Relaxed crystal structures

RaHfO3 (Pm-3m), relaxed in r2SCAN:
{"group": "Pm-3m", "cell": {"a": 4.218}, "sites": [["Ra", "1a", 0, 0, 0], ["Hf", "1b", 0.5, 0.5, 0.5], ["O", "3c", 0, 0.5, 0.5]]}

RaO (Fm-3m), relaxed in r2SCAN:
{"group": "Fm-3m", "cell": {"a": 5.731}, "sites": [["Ra", "4a", 0, 0, 0], ["O", "4b", 0.5, 0.5, 0.5]]}

Ba2Hf7O16 (R-3), relaxed in r2SCAN:
{"group": "R-3", "cell": {"a": 6.437, "c": 27.027}, "sites": [["Ba", "6c", 0, 0, 0.3339], ["Hf", "3a", 0, 0, 0], ["Hf", "18f", 0.0028, 0.3672, 0.8835], ["O", "6c", 0, 0, 0.2337], ["O", "6c", 0, 0, 0.4328], ["O", "18f", 0.0053, 0.2677, 0.9549], ["O", "18f", 0.0126, 0.285, 0.1373]]}
